Relaxed surfaces of NiCuSb2 (Pmma)

Miller indices refer to the conventional cell with roughly a = 5.1 Å, b = 4.0 Å, c = 7.0 Å. A slab's termination, or an adsorbate's site, needn't be the most stable one. Unless it was free, the lattice is the bulk crystal's, which may come from another functional.

A (011) slab with CO added as an adsorbate (CCu6Ni6OSb12), relaxed in RPBE with the first 16 atoms held:
26
Lattice="5.2008 0 0 0 8.3079 0 0 0 23.9114" pbc="T T F"
Sb 3.901 0.124 6.106
Sb 3.901 3.989 6.075
Cu 2.64 6.234 7.153
Cu 5.161 6.234 7.153
Ni 2.63 2.031 7.293
Ni 5.171 2.031 7.293
Sb 1.3 4.092 8.028
Sb 1.3 0.02 8.239
Sb 3.901 1.995 9.605
Sb 3.901 6.315 9.653
Ni 0 0 10.706
Ni 2.6 0 10.706
Cu 0 4.154 10.706
Cu 2.6 4.154 10.706
Sb 1.3 1.993 11.759
Sb 1.3 6.313 11.807
Sb 3.9 8.303 13.106
Sb 3.9 4.236 13.293
Cu 0.021 2.097 14.203
Cu 2.578 2.097 14.203
Ni 2.624 6.304 14.389
Ni 5.176 6.304 14.39
Sb 1.3 0.024 15.364
Sb 1.3 4.226 15.372
C 3.9 6.335 15.817
O 3.899 6.314 16.999

A (011) slab with CO added as an adsorbate (CCu6Ni6OSb12), relaxed in RPBE with the first 16 atoms held:
26
Lattice="5.2008 0 0 0 8.3079 0 0 0 23.9114" pbc="T T F"
Sb 3.901 0.124 6.106
Sb 3.901 3.989 6.075
Cu 2.64 6.234 7.153
Cu 5.161 6.234 7.153
Ni 2.63 2.031 7.293
Ni 5.171 2.031 7.293
Sb 1.3 4.092 8.028
Sb 1.3 0.02 8.239
Sb 3.901 1.995 9.605
Sb 3.901 6.315 9.653
Ni 0 0 10.706
Ni 2.6 0 10.706
Cu 0 4.154 10.706
Cu 2.6 4.154 10.706
Sb 1.3 1.993 11.759
Sb 1.3 6.313 11.807
Sb 3.911 8.261 13.162
Sb 3.935 4.3 13.355
Cu 2.61 2.128 14.133
Ni 2.426 6.298 14.12
Cu 0.044 2.099 14.232
Ni 5.036 6.325 14.706
Sb 1.411 0.028 15.325
Sb 1.372 4.252 15.354
C 4.37 6.382 16.356
O 4.027 6.394 17.465
